Relaxed crystal structures

Al2SiO5 (Pbam), relaxed in r2SCAN:
{"group": "Pbam", "cell": {"a": 7.453, "b": 7.558, "c": 2.861}, "sites": [["Si", "2a", 0, 0, 0], ["Al", "4h", 0.1445, 0.3313, 0.5], ["O", "4h", 0.3711, 0.4132, 0.5], ["O", "2d", 0, 0.5, 0.5], ["O", "4g", 0.1303, 0.1939, 0]]}

Al2SiO5 (C2/m), relaxed in r2SCAN:
{"group": "I2/m", "cell": {"a": 6.86, "b": 3.598, "c": 5.766, "beta": 89.32}, "sites": [["Si", "2a", 0, 0, 0], ["Al", "4i", 0.8132, 0, 0.4387], ["O", "2b", 0, 0.5, 0], ["O", "4i", 0.2463, 0, 0.9081], ["O", "4i", 0.0565, 0, 0.2964]]}

Al2SiO5 (C2), relaxed in r2SCAN:
{"group": "I2", "cell": {"a": 6.815, "b": 4.299, "c": 6.74, "beta": 82.87}, "sites": [["Si", "2a", 0, 0, 0], ["Al", "4c", 0.3007, 0.4751, 0.9162], ["O", "2b", 0.5, 0.6326, 0], ["O", "4c", 0.1664, 0.2161, 0.0746], ["O", "4c", 0.1292, 0.7728, 0.8282]]}

Al2SiO5 (Imm2), relaxed in r2SCAN:
{"group": "Imm2", "cell": {"a": 13.32, "b": 2.757, "c": 4.737}, "sites": [["Si", "2a", 0, 0, 0], ["Al", "4c", 0.3139, 0, 0.838], ["O", "2b", 0, 0.5, 0.8132], ["O", "4c", 0.0994, 0, 0.1983], ["O", "4c", 0.223, 0, 0.5627]]}

Al2SiO5 (C2/c), relaxed in r2SCAN:
{"group": "C2/c", "cell": {"a": 9.226, "b": 4.865, "c": 6.903, "beta": 110.77}, "sites": [["Si", "4a", 0, 0, 0], ["Al", "8f", 0.2356, 0.0143, 0.3908], ["O", "4e", 0, 0.88, 0.25], ["O", "8f", 0.8919, 0.2705, 0.03], ["O", "8f", 0.8101, 0.8339, 0.8731]]}

Al2SiO5 (Pnma), relaxed in SCAN:
{"group": "Pnma", "cell": {"a": 7.656, "b": 5.757, "c": 7.483}, "sites": [["Al", "4a", 0, 0, 0], ["Al", "4c", 0.1551, 0.25, 0.3579], ["Si", "4c", 0.34, 0.25, 0.8459], ["O", "4c", 0.0023, 0.25, 0.5243], ["O", "4c", 0.0668, 0.25, 0.1432], ["O", "4c", 0.4082, 0.25, 0.639], ["O", "8d", 0.2224, 0.0144, 0.8741]]}

Al2SiO5 (C2/c), relaxed in SCAN:
{"group": "C2/c", "cell": {"a": 9.379, "b": 4.663, "c": 6.617, "beta": 111.99}, "sites": [["Si", "4a", 0, 0, 0], ["Al", "8f", 0.133, 0.49, 0.2267], ["O", "4e", 0, 0.812, 0.25], ["O", "8f", 0.9186, 0.3261, 0.0481], ["O", "8f", 0.8195, 0.8573, 0.8544]]}

Al2SiO5 (Cc), relaxed in r2SCAN:
{"group": "Cc", "cell": {"a": 9.225, "b": 4.735, "c": 6.635, "beta": 111.11}, "sites": [["Al", "4a", 0, 0.0048, 0], ["Si", "4a", 0.1275, 0.4968, 0.2193], ["Al", "4a", 0.8648, 0.5051, 0.7838], ["O", "4a", 0.0079, 0.791, 0.2501], ["O", "4a", 0.9219, 0.3464, 0.0627], ["O", "4a", 0.0902, 0.656, 0.9528], ["O", "4a", 0.8036, 0.8547, 0.8419], ["O", "4a", 0.1869, 0.1758, 0.1613]]}
